Relaxed surfaces of YTa2N4 (Cmcm)

Miller indices refer to the conventional cell with roughly a = 3.1 Å, b = 10.2 Å, c = 10.3 Å. A slab's termination, or an adsorbate's site, needn't be the most stable one. Unless it was free, the lattice is the bulk crystal's, which may come from another functional.

A (130) slab (40 N, 20 Ta and 10 Y atoms), relaxed in r2SCAN:
70
Lattice="6.9035 0 0 0 10.3232 0 0 0 26.0763" pbc="T T F"
N 2.054 7.742 7.619
Y 6.648 7.742 7.729
N 4.666 6.235 8.048
N 4.666 9.25 8.048
N 0.576 5.23 8.418
Ta 2.548 5.939 8.381
Ta 2.548 9.545 8.381
N 0.576 10.255 8.418
Ta 5.477 0.559 8.83
Ta 5.477 4.603 8.83
N 6.017 2.581 8.921
N 3.298 1.096 8.961
Y 1.497 2.581 9.019
N 3.298 4.066 8.961
Y 4.521 7.742 9.972
N 6.827 7.742 9.966
N 2.572 6.37 10.311
N 2.572 9.115 10.311
Ta 0.483 5.876 10.5
Ta 0.483 9.609 10.5
N 5.354 0.016 10.762
N 5.354 5.145 10.762
Ta 3.281 0.777 10.987
Ta 3.281 4.385 10.987
N 1.266 1.166 11.159
N 1.266 3.996 11.159
N 3.932 2.581 11.496
Y 6.281 2.581 11.47
Y 2.37 7.742 12.266
N 4.744 7.742 12.287
N 0.471 6.326 12.639
N 0.471 9.159 12.639
Ta 5.301 5.853 12.745
Ta 5.301 9.632 12.745
N 3.265 0 13.038
N 3.265 5.162 13.038
Ta 1.228 0.691 13.331
Ta 1.228 4.47 13.331
N 6.058 1.164 13.438
N 6.058 3.997 13.438
N 1.785 2.581 13.789
Y 4.159 2.581 13.811
Y 0.248 7.742 14.606
N 2.597 7.742 14.58
N 5.263 6.328 14.917
N 5.263 9.157 14.917
Ta 3.248 5.938 15.09
Ta 3.248 9.547 15.09
N 1.175 5.178 15.315
N 1.175 10.307 15.315
Ta 6.046 0.714 15.577
Ta 6.046 4.448 15.577
N 3.958 1.208 15.766
N 3.958 3.954 15.766
Y 2.008 2.581 16.104
N 6.605 2.581 16.111
N 3.232 6.258 17.116
Y 5.032 7.742 17.057
N 3.232 9.227 17.116
Ta 1.053 5.72 17.247
N 0.512 7.742 17.155
Ta 1.053 9.765 17.247
N 5.953 0.068 17.658
Ta 3.982 0.778 17.695
Ta 3.982 4.384 17.695
N 5.953 5.094 17.658
N 1.863 1.073 18.028
N 1.863 4.088 18.028
Y 6.785 2.581 18.347
N 4.475 2.581 18.457

A (131) slab (40 N, 20 Ta and 10 Y atoms), relaxed in r2SCAN with the first 27 atoms held:
70
Lattice="6.9035 0 0 2.1085 10.5749 0 0 0 26.2849" pbc="T T F"
N 5.373 8.089 11.231
Ta 3.354 8.718 11.637
N 8.162 9.119 11.919
Y 2.392 5.246 12.127
Ta 5.283 3.294 12.249
N 7.379 3.778 12.163
N 4.74 5.237 12.169
N 3.265 2.553 12.35
N 6.053 1.328 12.538
Ta 1.246 1.811 12.452
N 3.897 10.444 12.532
Y 6.245 10.434 12.574
N 7.379 6.561 12.781
Ta 5.283 6.962 13.064
N 3.265 7.591 13.47
Ta 8.149 8.22 13.875
N 6.053 8.622 14.158
N 5.271 3.28 14.402
N 2.632 4.739 14.408
Y 7.187 4.749 14.366
Ta 3.175 2.797 14.488
N 1.156 2.055 14.589
Ta 6.041 1.314 14.69
N 3.945 0.83 14.776
Y 4.137 9.937 14.812
N 8.692 9.946 14.77
N 5.271 6.064 15.02
N 2.043 6.3 7.575
N 4.643 4.77 7.696
Y 6.645 6.196 7.707
N 6.119 1.116 7.922
N 7.526 3.664 7.902
Y 1.372 1.271 8.02
Ta 2.644 4.397 7.967
N 3.344 2.399 8.088
Ta 5.424 2.882 8.141
N 4.7 7.588 8.348
Ta 2.53 7.851 8.716
N 7.48 8.554 8.963
Ta 5.485 8.988 9.445
N 3.362 9.619 9.562
N 2.582 4.359 9.926
N 6.846 5.748 9.907
Y 4.552 5.776 9.93
Ta 7.383 3.83 10.035
Y 6.22 0.274 10.118
N 5.369 3.068 10.145
N 3.893 0.35 10.223
Ta 3.373 2.207 10.194
N 1.284 1.841 10.286
N 2.603 7.037 10.533
Ta 7.435 7.47 10.835
Ta 3.274 6.405 15.19
N 8.079 7.079 15.693
Ta 6.106 7.861 16.197
N 3.945 8.16 16.414
Ta 1.064 2.239 16.593
N 3.204 2.777 16.554
Y 5.105 4.182 16.74
Ta 3.951 0.879 16.757
N 5.928 1.563 16.872
N 7.467 4.221 16.875
N 1.867 0.468 17.051
N 3.238 5.543 17.123
N 6.574 9.516 17.08
Y 1.972 9.549 17.169
Ta 7.919 6.176 17.49
N 5.937 6.5 17.923
Ta 3.933 7.036 18.002
N 2.088 7.541 18.56

A (001) slab (16 N, 8 Ta and 4 Y atoms), relaxed in r2SCAN with the first 14 atoms held:
28
Lattice="3.1151 0 0 1.5575 5.0818 0 0 0 34.5209" pbc="T T F"
N 3.115 2.725 12.812
Ta 1.558 1.31 13.265
N 0 0 13.967
Ta 3.115 3.772 14.669
N 1.558 2.356 15.122
Y 3.115 1.185 16.548
N 3.115 4.509 16.548
N 1.558 2.356 17.973
Ta 3.115 3.772 18.426
N 0 0 19.128
Ta 1.558 1.31 19.83
N 3.115 2.725 20.284
N 1.558 0.573 21.709
Y 1.558 3.897 21.709
N 1.558 2.413 7.732
Ta 3.115 3.582 8.323
N 1.558 4.986 8.84
Ta 1.558 1.215 9.438
N 3.115 2.702 10.005
N 1.558 0.582 11.378
Y 1.558 3.903 11.413
N 3.115 2.726 23.131
Ta 1.558 1.335 23.559
N 3.115 0.041 24.321
Ta 3.115 3.803 25.071
N 1.558 2.364 25.485
Y 3.115 1.05 26.62
N 3.115 4.602 26.806

A (110) slab (32 N, 16 Ta and 8 Y atoms), relaxed in r2SCAN:
56
Lattice="5.3151 0 0 0 10.3232 0 0 0 26.8777" pbc="T T F"
N 1.081 7.742 7.439
N 1.674 0.929 8.208
N 1.674 4.233 8.208
Ta 0.769 5.902 8.222
Ta 0.769 9.583 8.222
Y 3.3 7.742 8.702
N 4.31 5.422 8.918
N 4.31 10.063 8.918
Y 0.387 2.581 9.139
N 1.722 6.374 9.88
N 1.722 9.111 9.88
Ta 2.801 0.651 9.96
Ta 2.801 4.511 9.96
N 3.467 2.581 10.064
N 4.447 7.742 10.656
Ta 5.173 5.871 10.941
Ta 5.173 9.614 10.941
N 0.886 1.13 11.122
N 0.886 4.032 11.122
Y 2.341 7.742 11.692
N 3.472 0.018 11.978
N 3.472 5.144 11.978
Y 4.6 2.581 12.176
N 0.778 6.337 12.835
N 0.778 9.148 12.835
Ta 1.748 0.726 13.025
Ta 1.748 4.436 13.025
N 2.489 2.581 13.204
N 3.576 7.742 13.673
Ta 4.318 5.888 13.853
Ta 4.318 9.597 13.853
N 5.288 1.176 14.043
N 5.288 3.986 14.043
Y 1.466 7.742 14.702
N 2.594 5.179 14.9
N 2.594 10.306 14.9
Y 3.725 2.581 15.186
N 5.18 6.292 15.756
N 5.18 9.193 15.756
Ta 0.893 0.71 15.936
Ta 0.893 4.452 15.936
N 1.619 2.581 16.222
N 2.598 7.742 16.814
Ta 3.264 5.813 16.918
Ta 3.264 9.672 16.918
N 4.344 1.212 16.998
N 4.344 3.95 16.998
Y 0.364 7.742 17.739
N 1.756 0.26 17.96
N 1.756 4.901 17.96
Y 2.766 2.581 18.176
Ta 5.297 0.74 18.656
Ta 5.297 4.422 18.656
N 4.392 6.09 18.67
N 4.392 9.394 18.67
N 4.985 2.581 19.438
